Relaxed structures: Si0.09375Ge0.90625/Hg0.375Zn0.625S on Ge(110)

Each layer is strained to the substrate's lattice, and an alloy is one quasirandom cell.

A superlattice of the two layers (Ge58Hg12S32Si6Zn20), relaxed in r2SCAN:
128
Lattice="7.9903 0 0 0 11.3 0 0 0 31.3906" pbc="T T T"
Ge 5.996 4.284 0.837
Ge 1.945 10.017 0.888
Ge 6.036 9.974 0.947
Ge 4.011 0.047 1.013
Si 7.964 0.11 1.002
Ge 4.051 5.778 1.033
Ge 7.919 5.802 1.043
Ge 1.979 4.494 1.12
Ge 4.001 1.644 2.893
Si 7.982 1.602 2.873
Ge 6.031 3.029 2.941
Ge 4.001 7.309 2.948
Ge 1.985 8.707 2.946
Ge 1.958 3.004 3.035
Ge 7.974 7.296 2.98
Ge 5.993 8.719 3.02
Ge 0.008 0.246 4.879
Ge 3.983 0.232 4.909
Ge 0.007 5.841 4.944
Ge 3.985 5.837 4.916
Ge 1.992 10.108 4.943
Ge 1.989 4.404 5.035
Ge 5.999 4.432 4.95
Ge 5.994 10.141 4.986
Ge 0.032 1.628 6.92
Ge 3.964 1.648 6.915
Ge 5.997 3.024 6.949
Ge 0.001 7.288 6.908
Ge 3.998 7.29 6.897
Ge 1.993 8.708 6.948
Si 1.994 3.026 6.985
Ge 6.002 8.709 6.959
Si 0.006 0.244 8.894
Ge 3.997 0.217 8.903
Ge 1.997 4.433 8.923
Ge 6.001 4.448 8.94
Ge 0.006 5.857 8.878
Ge 3.996 5.851 8.87
Ge 1.967 10.136 8.945
Ge 6.031 10.14 8.945
Si 0.007 1.62 10.807
Ge 4 7.286 10.834
Ge 3.998 1.646 10.882
Ge 1.968 3.018 10.923
Ge 6.032 3.018 10.942
Ge 0.009 7.258 10.867
Ge 1.995 8.685 10.929
Ge 6.008 8.689 10.93
Ge 0.012 0.253 12.763
Ge 3.994 5.843 12.788
Ge 3.992 0.263 12.879
Ge 0.021 5.849 12.852
Ge 2.008 10.144 12.91
Ge 5.992 10.169 12.897
Ge 2.013 4.412 12.955
Ge 5.997 4.449 12.967
Ge 0.05 1.661 14.734
Ge 4.01 7.25 14.753
Ge 0.005 7.295 14.797
Ge 5.985 8.655 14.824
Si 2.059 2.942 14.877
Ge 5.937 2.893 14.906
Ge 2.026 8.648 14.872
Ge 3.945 1.455 15.001
Hg 0 0.06 16.633
Hg 4.083 5.729 16.714
Hg 7.887 5.662 16.657
S 2.003 4.003 16.767
Zn 4.018 11.156 16.837
S 2.119 9.698 16.945
S 5.896 9.686 16.896
S 5.988 3.887 17.017
Hg 2.028 2.393 18.812
S 0.003 7.13 18.84
S 4.136 1.008 18.889
Zn 5.958 2.486 18.928
Zn 2.034 8.293 18.899
Zn 5.972 8.298 18.86
S 7.846 1.136 19.011
S 4.015 6.998 18.99
S 2.117 4.181 20.659
Hg 7.889 5.427 20.742
S 5.818 3.947 20.782
Zn 4.02 5.506 20.778
S 2.001 9.743 20.773
S 5.992 9.673 20.762
Zn 4.03 10.969 20.802
Zn 7.953 10.977 20.804
S 7.866 1.154 22.608
Hg 2.044 2.49 22.566
S 4.008 6.977 22.598
Zn 2.031 8.308 22.649
Zn 5.967 8.293 22.648
S 4.122 1.025 22.708
Zn 5.955 2.511 22.658
S 7.987 7.116 22.697
S 5.971 3.792 24.622
S 1.977 4.009 24.607
S 5.86 9.54 24.624
S 2.138 9.599 24.623
Zn 4.033 10.979 24.622
Hg 4.02 5.5 24.683
Hg 7.903 5.479 24.654
Hg 7.974 10.976 24.696
S 4.14 0.993 26.565
Hg 2.067 2.439 26.598
Zn 5.949 2.505 26.567
S 7.985 7.131 26.609
Zn 2.031 8.316 26.584
Zn 5.968 8.311 26.595
S 4.014 7.009 26.746
S 7.862 1.161 26.79
S 5.825 3.957 28.42
S 2.143 4.174 28.456
Hg 7.928 5.374 28.491
Zn 4.02 5.501 28.528
S 1.997 9.736 28.465
S 5.994 9.665 28.499
Zn 4.029 10.969 28.499
Zn 7.955 10.976 28.584
S 4.097 1.163 30.343
S 7.883 1.183 30.447
Zn 5.953 2.672 30.403
S 4.002 7 30.414
Zn 2.011 8.445 30.448
S 7.986 7.08 30.495
Zn 5.978 8.427 30.491
Hg 2.055 2.811 30.692
